Relaxed crystal structures

HfBi (P4/nmm), relaxed in optB86b-vdW:
{"group": "P4/nmm", "origin": 2, "cell": {"a": 3.788, "c": 7.127}, "sites": [["Hf", "2c", 0.25, 0.25, 0.8812], ["Bi", "2c", 0.25, 0.25, 0.3163]]}

LaBi (I4/mmm), relaxed in optB86b-vdW:
{"group": "I4/mmm", "cell": {"a": 4.598, "c": 15.814}, "sites": [["La", "4e", 0, 0, 0.1536], ["Bi", "4e", 0, 0, 0.3616]]}

AgBi (Pmma), relaxed in optB86b-vdW:
{"group": "Pmma", "cell": {"a": 5.748, "b": 4.482, "c": 7.619}, "sites": [["Ag", "2a", 0, 0, 0], ["Ag", "2f", 0.25, 0.5, 0.1342], ["Bi", "2e", 0.25, 0, 0.3874], ["Bi", "2f", 0.25, 0.5, 0.7428]]}

PtBi (Pmma), relaxed in optB86b-vdW:
{"group": "Pmma", "cell": {"a": 5.817, "b": 4.087, "c": 7.748}, "sites": [["Pt", "2a", 0, 0, 0], ["Pt", "2f", 0.25, 0.5, 0.1681], ["Bi", "2e", 0.25, 0, 0.4041], ["Bi", "2f", 0.25, 0.5, 0.7936]]}

PbBi (Cmcm), relaxed in optB86b-vdW:
{"group": "Cmcm", "cell": {"a": 3.462, "b": 13.381, "c": 5.487}, "sites": [["Pb", "4c", 0, 0.3297, 0.25], ["Bi", "4c", 0, 0.0862, 0.25]]}

ThBi (P4/nmm), relaxed in optB86b-vdW:
{"group": "P4/nmm", "origin": 2, "cell": {"a": 4.513, "c": 6.54}, "sites": [["Th", "2c", 0.25, 0.25, 0.791], ["Bi", "2c", 0.25, 0.25, 0.2883]]}

BeBi (Pmma), relaxed in optB86b-vdW:
{"group": "Pmma", "cell": {"a": 4.313, "b": 3.533, "c": 11.499}, "sites": [["Be", "2a", 0, 0, 0], ["Be", "2f", 0.25, 0.5, 0.0472], ["Bi", "2e", 0.25, 0, 0.4073], ["Bi", "2f", 0.25, 0.5, 0.8163]]}

RhBi (P4/nmm), relaxed in optB86b-vdW:
{"group": "P4/nmm", "origin": 2, "cell": {"a": 4.025, "c": 6.2}, "sites": [["Rh", "2a", 0.75, 0.25, 0], ["Bi", "2c", 0.25, 0.25, 0.2852]]}

PdBi (P4/nmm), relaxed in optB86b-vdW:
{"group": "P4/nmm", "origin": 2, "cell": {"a": 3.902, "c": 6.266}, "sites": [["Pd", "2a", 0.75, 0.25, 0], ["Bi", "2c", 0.25, 0.25, 0.3202]]}
